Relaxed structures: Fm-3m Ir(110) on P-43m Cu3TaS4(110)

4 cells of Ir(110) on 1 of Cu3TaS4(110), with [1-10] along [001]; the film is strained by +0.5% and +0.5% in the plane and −0.1% along its normal. The learned potential PET-MAD placed the film on the substrate, for up to three pairs of terminations. DFT then relaxed up to 6 Å on each side of the interface, with the rest of the substrate held and the rest of the film rigid, and the same atoms of each slab alone.

The interface (15 Cu, 36 Ir, 20 S and 5 Ta atoms), relaxed in r2SCAN+rVV10:
76
Lattice="5.4481 0 0 0 7.7047 0 0 0 44.8" pbc="T T F"
S 4.171 4.212 7.297
Cu 2.97 6 7.748
Ta 2.741 3.852 9.112
S 1.366 2.035 9.156
Cu 0.016 3.923 9.21
S 1.402 5.798 9.298
S 4.036 3.804 11.028
Cu 2.653 1.918 11.073
Cu 2.778 5.724 11.149
S 4.054 7.703 11.147
Cu 0 0 13.027
Ta 2.724 0 13.027
S 1.391 1.885 13.027
S 1.391 5.819 13.027
S 4.057 0 14.912
Cu 2.724 1.926 14.953
S 4.057 3.852 14.994
Cu 2.724 5.779 14.953
S 1.391 1.967 16.879
Cu 0 3.852 16.879
Ta 2.724 3.852 16.879
S 1.391 5.738 16.879
S 4.057 0 18.846
Cu 2.724 1.926 18.806
S 4.057 3.852 18.765
Cu 2.724 5.779 18.806
Cu 0 0 20.732
Ta 2.724 0 20.732
S 1.391 1.885 20.732
S 1.391 5.819 20.732
S 3.932 3.951 22.515
S 4.08 0.025 22.612
Cu 2.798 1.967 22.593
Cu 2.687 5.864 22.758
Cu 0.119 3.645 24.082
S 1.529 1.804 24.516
S 1.163 5.702 24.547
Ta 2.746 3.837 24.604
S 4.373 2.548 25.646
Cu 3.023 6.632 25.564
Ir 1.565 0.805 26.771
Ir 4.249 4.562 26.756
Ir 1.492 4.708 26.832
Ir 4.281 0.742 26.897
Ir 0.175 6.584 28.147
Ir 2.902 6.564 28.147
Ir 0.205 2.709 28.186
Ir 2.892 2.708 28.188
Ir 1.543 0.799 29.47
Ir 4.264 0.787 29.526
Ir 1.548 4.638 29.478
Ir 4.273 4.644 29.48
Ir 0.189 2.713 30.861
Ir 2.906 2.718 30.865
Ir 0.182 6.562 30.851
Ir 2.906 6.563 30.85
Ir 1.546 0.784 32.21
Ir 4.27 0.784 32.21
Ir 1.546 4.636 32.21
Ir 4.27 4.636 32.21
Ir 0.184 2.71 33.527
Ir 2.908 2.71 33.527
Ir 0.184 6.562 33.527
Ir 2.908 6.562 33.527
Ir 1.548 0.784 34.903
Ir 4.272 0.784 34.903
Ir 1.548 4.636 34.903
Ir 4.272 4.636 34.903
Ir 0.188 2.71 36.302
Ir 2.912 2.71 36.302
Ir 0.188 6.562 36.302
Ir 2.912 6.562 36.302
Ir 1.55 0.783 37.491
Ir 4.274 0.783 37.491
Ir 1.55 4.635 37.491
Ir 4.274 4.635 37.491

The slab of P-43m Cu3TaS4(110) alone (15 Cu, 20 S and 5 Ta atoms), relaxed in r2SCAN+rVV10:
40
Lattice="5.4481 0 0 0 7.7047 0 0 0 33.6" pbc="T T F"
S 4.171 4.212 7.226
Cu 2.97 6 7.677
Ta 2.741 3.852 9.041
S 1.366 2.035 9.085
Cu 0.016 3.923 9.14
S 1.402 5.798 9.227
Cu 2.653 1.918 11.002
S 4.036 3.804 10.957
Cu 2.778 5.724 11.078
S 4.054 7.703 11.077
Cu 0 0 12.956
Ta 2.724 0 12.956
S 1.391 1.885 12.956
S 1.391 5.819 12.956
S 4.057 0 14.842
Cu 2.724 1.926 14.883
S 4.057 3.852 14.923
Cu 2.724 5.779 14.883
S 1.391 1.967 16.809
Cu 0 3.852 16.809
Ta 2.724 3.852 16.809
S 1.391 5.738 16.809
Cu 2.724 1.926 18.735
S 4.057 3.852 18.694
Cu 2.724 5.779 18.735
S 4.057 0 18.776
Cu 0 0 20.661
Ta 2.724 0 20.661
S 1.391 1.885 20.661
S 1.391 5.819 20.661
S 4.074 0 22.549
Cu 2.705 2.012 22.563
Cu 2.704 5.691 22.562
S 4.061 3.852 22.657
Cu 2.016 0 23.883
Cu 0.064 3.852 24.466
S 1.432 2 24.589
S 1.432 5.704 24.588
Ta 2.835 3.852 24.658
S 4.238 3.853 26.372

The strained slab of Fm-3m Ir(110) alone (36 Ir atoms), relaxed in r2SCAN+rVV10:
36
Lattice="5.4481 0 0 0 7.7047 0 0 0 24" pbc="T T F"
Ir 1.531 0.799 6.732
Ir 4.255 0.799 6.732
Ir 1.531 4.652 6.732
Ir 4.255 4.652 6.732
Ir 0.169 2.725 7.911
Ir 2.893 2.725 7.911
Ir 0.169 6.578 7.911
Ir 2.893 6.578 7.911
Ir 1.531 0.799 9.323
Ir 4.255 0.799 9.323
Ir 1.531 4.652 9.323
Ir 4.255 4.652 9.323
Ir 0.169 2.726 10.656
Ir 2.893 2.726 10.656
Ir 0.169 6.578 10.656
Ir 2.893 6.578 10.656
Ir 1.531 0.799 12.006
Ir 4.255 0.799 12.006
Ir 1.531 4.652 12.006
Ir 4.255 4.652 12.006
Ir 0.169 2.725 13.323
Ir 2.893 2.725 13.323
Ir 0.169 6.577 13.323
Ir 2.893 6.577 13.323
Ir 1.533 0.799 14.699
Ir 4.257 0.799 14.699
Ir 1.533 4.652 14.699
Ir 4.257 4.652 14.699
Ir 0.173 2.725 16.098
Ir 2.897 2.725 16.098
Ir 0.173 6.577 16.098
Ir 2.897 6.577 16.098
Ir 1.535 0.798 17.287
Ir 4.259 0.798 17.287
Ir 1.535 4.651 17.287
Ir 4.259 4.651 17.287
